Relaxed structures: amorphous La46Hf31Al23 oxide

A learned potential made each cell by melting and quenching, and DFT then relaxed it at 0 K.

A cell of the glass, with its volume free (Al9Hf12La17O63), relaxed in r2SCAN+rVV10:
101
Lattice="11.1844 0 0 0 11.1844 0 0 0 11.1844" pbc="T T T"
O 0.449 0.237 0.12
O 0.515 4.493 0.224
O 8.618 9.016 0.284
O 3.407 4.478 0.369
O 8.617 0.786 0.587
O 9.317 5.997 0.605
La 6.2 1.887 0.722
O 1.794 2.263 0.85
La 4.365 9.594 0.829
Hf 7.786 7.302 0.964
La 2.21 6.34 1.434
O 6.279 5.916 1.483
Al 0.434 3.251 1.607
Al 3.077 3.269 1.616
O 9.914 3.821 1.839
O 11.146 9.33 1.797
La 7.866 10.44 2.106
O 5.654 11.118 2.096
O 6.532 8.389 2.248
O 2.637 10.801 2.154
Hf 0.751 11.102 2.173
O 4.431 2.487 2.354
Al 9.814 5.589 2.394
O 1.754 4.038 2.558
O 11.092 1.789 2.708
O 7.35 2.77 2.666
O 0.239 6.314 2.789
O 8.964 7.151 2.8
O 3.765 7.928 2.763
Hf 5.451 6.785 3.141
O 4.064 5.328 3.303
Hf 10.825 8.138 3.492
Hf 9.149 2.797 3.574
La 4.221 0.379 3.795
O 9.227 9.526 3.751
O 9.452 4.829 4.028
La 5.643 3.629 4.101
O 1.48 8.557 4.08
O 8.501 0.866 4.254
O 0.15 10.996 4.3
O 6.825 5.879 4.423
O 2.334 1.955 4.547
Al 3.143 8.042 4.457
Al 0.66 1.48 4.816
La 1.951 4.621 4.806
Al 9.638 10.822 4.828
O 3.507 9.67 5.14
O 6.33 10.17 5.057
O 10.498 2.519 5.205
Al 8.194 5.067 5.209
O 4.931 7.552 5.223
La 7.919 8.195 5.229
O 7.735 3.396 5.393
O 5.472 1.651 5.482
O 10.435 7.979 5.501
O 2.51 6.754 5.684
Hf 7.214 0.679 5.988
O 4.08 4.341 6.071
O 8.837 10.433 6.323
La 1.446 9.768 6.38
O 0.882 0.83 6.535
Hf 5.043 9.463 6.55
O 8.613 6.082 6.57
Hf 4.241 6.222 6.849
La 3.057 2.082 6.906
O 1.327 3.793 6.939
La 10.974 6.622 7.317
O 6.853 8.323 7.344
O 3.563 10.847 7.353
O 8.127 1.62 7.552
O 6.114 10.913 7.608
La 10.574 2.225 7.671
O 4.063 8.145 7.744
O 5.907 5.662 7.938
La 6.636 3.302 8.093
O 1.083 8.39 8.236
Hf 7.688 6.683 8.41
O 4.686 2.046 8.535
O 3.173 5.914 8.621
O 9.395 7.782 8.745
O 10.928 4.861 8.891
La 7.858 10.013 8.965
O 1.682 1.817 9.148
Hf 4.509 0.135 9.157
O 8.28 4.879 9.169
O 9.935 10.951 9.341
Hf 2.778 7.889 9.385
La 1.883 4.149 9.563
O 3.16 9.803 9.899
O 10.041 2.517 10.129
O 6.964 7.244 10.233
O 6.011 10.673 10.347
O 6.277 3.454 10.36
Hf 9.814 4.48 10.491
La 5.28 5.536 10.536
La 10.8 8.874 10.491
Al 9.978 0.873 10.699
Al 1.997 1.1 10.724
O 1.274 7.283 10.68
O 3.742 0.886 10.908
O 3.899 7.42 11.056

A cell of the glass, with its volume free (Al9Hf12La17O63), relaxed in r2SCAN+rVV10:
101
Lattice="11.4193 0 0 0 11.4193 0 0 0 11.4193" pbc="T T T"
La 4.876 1.219 0.339
La 1.769 3.445 0.277
O 0.715 5.987 0.312
O 0.139 1.472 0.457
O 3.352 5.515 0.641
O 3.059 8.071 0.837
O 9.493 5.104 0.886
O 6.661 5.483 0.893
O 6.718 8.099 1.013
Hf 2.052 9.79 1.035
La 7.626 10.263 1.089
O 6.745 2.872 1.227
Hf 8.237 6.827 1.279
Al 8.351 2.21 1.379
O 3.63 2.77 1.54
O 9.296 8.512 1.823
Hf 1.905 6.565 1.944
O 5.604 11.179 1.995
O 8.556 0.682 2.195
O 0.994 8.512 2.226
O 0.655 3.721 2.371
La 4.929 4.419 2.378
O 1.77 11.134 2.479
O 9.301 2.98 2.626
La 11.154 1.122 2.672
Hf 10.362 4.724 2.811
O 0.116 6.389 3.143
O 8.749 6.122 3.201
Hf 10.641 8.544 3.234
O 2.92 5.527 3.329
O 5.025 8.752 3.525
Al 5.309 10.455 3.554
O 10.559 10.444 3.73
Al 2.139 11.269 4.178
La 7.917 1.718 4.286
O 5.711 2.935 4.29
O 6.065 5.905 4.312
O 3.87 11.12 4.431
O 1.329 1.388 4.573
La 1.719 3.86 4.623
O 6.643 11.118 4.587
O 10.79 3.799 4.69
Al 5.477 7.572 4.678
O 9.702 8.024 4.973
O 8.141 4.125 5.133
Hf 8.242 6.492 5.145
O 7.034 8.086 5.34
O 1.525 10.232 5.466
Hf 6.142 4.344 5.711
La 5.02 1.168 5.878
O 4.242 7.535 5.939
Al 9.687 4.088 6.014
O 8.995 0.758 6.102
La 8.337 9.842 6.134
O 1.4 5.565 6.159
O 4.213 4.555 6.335
O 9.717 5.774 6.356
La 11.415 0.334 6.555
La 3.307 9.57 6.736
La 11.217 7.439 6.817
O 6.998 5.781 6.944
Hf 3.108 6.178 6.881
O 6.461 2.745 7.024
O 3.652 1.991 7.344
O 5.342 10.708 7.308
O 9.754 3.136 7.439
O 10.647 9.795 7.393
O 2.048 7.817 7.621
O 1.002 2.352 7.665
O 8.821 7.844 7.821
La 8.062 1.544 8.405
O 7.876 10.521 8.411
O 2.091 11.315 8.419
Al 2.389 1.64 8.454
Al 11.044 2.878 8.581
La 4.68 3.704 8.694
Hf 7.677 6.481 8.696
O 3.399 5.728 8.811
Hf 5.989 9.901 9.02
O 10.421 1.283 9.126
O 11.224 7.014 9.262
O 6.427 7.98 9.312
O 3.887 9.282 9.301
La 9.879 9.256 9.528
O 8.722 4.834 9.56
O 6.176 5.317 9.786
Al 2.591 10.391 9.803
O 3.03 2.373 9.931
O 0.011 3.996 9.859
O 6.339 2.613 9.955
La 2.004 7.197 9.963
Hf 10.428 5.63 10.528
O 1.213 9.492 10.579
O 6.232 10.964 10.622
O 8.887 7.163 10.723
Al 10.199 1.096 10.858
Hf 7.346 4.056 10.917
O 8.878 2.329 11.125
O 9.491 10.93 11.087
La 5.129 7.058 11.208
O 3.14 11.084 11.308

A cell of the glass, with its volume free (Al8Hf12La18O63), relaxed in r2SCAN+rVV10:
101
Lattice="11.3292 0 0 0 11.3292 0 0 0 11.3292" pbc="T T T"
O 5.598 3.512 0.009
La 7.728 2.105 0.235
La 3.072 2.351 0.441
O 9.46 5.973 0.501
O 3.403 9.129 0.506
O 6.334 9.201 0.665
O 5.047 0.39 0.811
Hf 10.609 7.599 0.786
Al 8.043 10.036 0.883
O 9.656 3.094 1.031
O 4.067 5.888 1.141
Al 4.784 9.985 1.15
O 0.915 8.759 1.279
La 11.172 1.278 1.441
O 0.959 6.04 1.507
O 8.892 0.207 1.608
O 1.293 3.349 1.638
Hf 5.417 4.503 1.687
O 2.198 0.693 2.074
O 6.782 5.872 2.213
La 2.812 7.436 2.416
O 7.002 2.92 2.524
O 4.157 3.208 2.575
La 8.988 5.079 2.629
O 8.133 9.376 2.586
Al 1.169 4.748 2.71
O 10.144 7.333 2.746
O 4.531 9.803 2.888
La 6.395 7.987 3.142
La 4.937 1.01 3.175
O 11.052 4.387 3.609
O 10.802 10.139 3.625
O 2.429 5.389 3.739
Hf 8.914 10.905 3.66
La 1.957 10.77 3.838
Al 10.97 8.365 3.87
O 9.399 1.518 3.952
O 1.402 8.275 4.121
O 6.958 0.258 4.271
O 4.567 7.104 4.329
Hf 7.538 2.363 4.458
O 8.487 4.069 4.815
O 5.658 2.641 4.941
O 3.39 1.036 5.016
La 3.688 3.713 5.025
O 0.585 0.766 5.15
O 7.479 6.63 5.142
La 10.972 2.874 5.316
O 10.293 8.181 5.467
O 6.558 8.974 5.711
O 8.768 10.261 5.728
La 2.229 6.721 5.802
O 1.512 4.31 6.143
Hf 5.481 7.087 6.151
Hf 8.48 8.172 6.367
Hf 6.786 10.959 6.354
Hf 8.151 5.122 6.504
O 4.622 5.315 6.538
La 11.132 10.402 6.469
O 7.635 1.495 6.558
Al 3.448 0.972 6.783
O 3.913 8.116 6.798
O 9.537 6.314 7.019
O 9.419 3.399 7.1
O 1.332 8.649 7.054
O 4.871 11.272 7.153
O 3.374 2.648 7.423
O 2.183 11.224 7.528
O 7.03 7.04 7.587
O 0.535 2.213 7.94
O 7.128 4.136 7.87
Al 7.829 2.484 8.047
Hf 3.02 9.397 8.031
Hf 1.79 3.968 8.107
O 2.077 6.025 8.16
O 9.407 8.715 8.177
O 7.387 10.375 8.215
La 11.245 7.112 8.353
Al 10.387 3.022 8.505
O 10.652 11.168 8.687
La 5.085 3.956 8.867
O 11.237 4.524 8.872
O 6.459 1.973 9.122
O 4.702 9.121 9.221
Hf 1.155 0.721 9.403
O 9.063 2.331 9.404
Hf 9.058 10.266 9.401
O 1.922 8.944 9.644
La 5.443 0.023 9.67
O 5.083 6.154 9.708
La 6.489 7.78 9.767
O 3.113 0.823 9.902
O 2.78 4.144 9.944
La 2.941 6.564 10.386
O 0.318 6.884 10.516
O 0.665 2.203 10.626
O 7.732 11.107 10.725
O 0.73 10.984 11.074
La 11.234 4.485 11.242
O 9.241 9.033 11.165
Al 1.762 9.587 11.313

A cell of the glass, with its volume free (Al9Hf11La17O61), relaxed in r2SCAN+rVV10:
98
Lattice="11.234 0 0 0 11.234 0 0 0 11.234" pbc="T T T"
La 0.261 4.663 0.012
O 7.255 6.997 0.029
La 4.055 4.011 0.123
Hf 6.358 1.441 0.172
O 6.553 3.591 0.157
La 2.195 7.804 0.284
La 9.624 11.052 0.307
O 4.623 8.003 0.735
O 9.565 8.574 0.729
O 1.844 2.816 0.775
O 8.217 1.636 1.109
Hf 8.381 3.715 1.093
Al 8.612 7.095 1.089
O 0.383 0.475 1.225
O 2.887 10.096 1.234
O 9.356 5.542 1.286
O 5.502 1.098 1.934
O 10.251 3.159 1.887
O 1.493 5.983 1.871
La 5.071 9.849 1.99
Hf 0.762 2.214 2.428
O 4.002 4.282 2.524
O 8.794 10.451 2.515
Al 9.47 8.861 2.575
O 8.329 7.515 2.807
O 7.581 3.942 2.893
O 2.437 1.339 3.214
O 4.03 6.854 3.226
La 1.583 10.438 3.245
O 11.014 8.646 3.333
La 8.458 1.364 3.416
Hf 2.546 5.453 3.382
La 6.136 5.752 3.529
O 0.986 3.868 3.699
O 11.043 0.89 3.787
La 4.431 2.249 3.907
La 9.846 5.011 3.853
O 3.804 9.884 4.079
O 5.978 8.397 4.625
O 1.899 7.244 4.694
O 6.591 1.295 4.832
O 9.331 2.919 4.858
Hf 3.911 7.975 4.899
Al 0.333 8.109 4.949
O 5.464 4.077 5.016
O 7.92 5.572 5.114
O 2.888 4.151 5.331
Al 1.176 3.778 5.495
O 0.833 9.689 5.61
O 10.176 7.318 5.69
O 0.054 5.045 5.829
La 5.602 10.64 5.812
O 4.599 6.339 5.919
La 10.732 0.472 5.979
La 7.449 3.41 6.047
La 7.852 7.731 6.02
O 4.046 1.019 6.367
Al 4.299 4.579 6.369
O 0.75 2.455 6.518
O 7.94 10.11 6.564
O 4.08 8.764 6.841
O 8.953 1.375 7.389
Hf 10.559 6.022 7.432
O 5.279 3.385 7.537
O 6.578 6.615 7.594
O 9.062 4.301 7.757
O 3.469 5.306 7.823
O 0.797 0.266 7.928
La 1.948 9.493 7.873
Hf 4.641 7.059 7.967
O 0.247 7.817 8.004
Al 1.125 1.971 8.144
Hf 4.403 1.711 8.196
O 5.978 0.07 8.271
Hf 8.018 11.086 8.304
O 0.643 5.123 8.61
O 9.167 6.938 8.701
O 2.649 2.345 8.818
Hf 9.421 2.69 8.936
Al 2.227 5.802 8.931
O 2.816 7.502 9.069
O 3.578 10.816 9.235
La 7.443 5.443 9.341
O 5.535 8.563 9.308
O 9.164 9.941 9.421
O 11.233 2.297 9.495
Al 5.194 10.251 9.54
Hf 10.484 8.284 9.705
O 8.067 1.355 9.806
O 5.173 6.017 9.874
O 0.762 9.586 10.229
O 4.731 1.903 10.317
O 9.153 3.98 10.418
O 2.453 5.373 10.61
Al 5.657 7.479 10.723
O 0.129 6.921 10.791
La 2.14 0.564 10.893
O 6.088 10.672 11.009
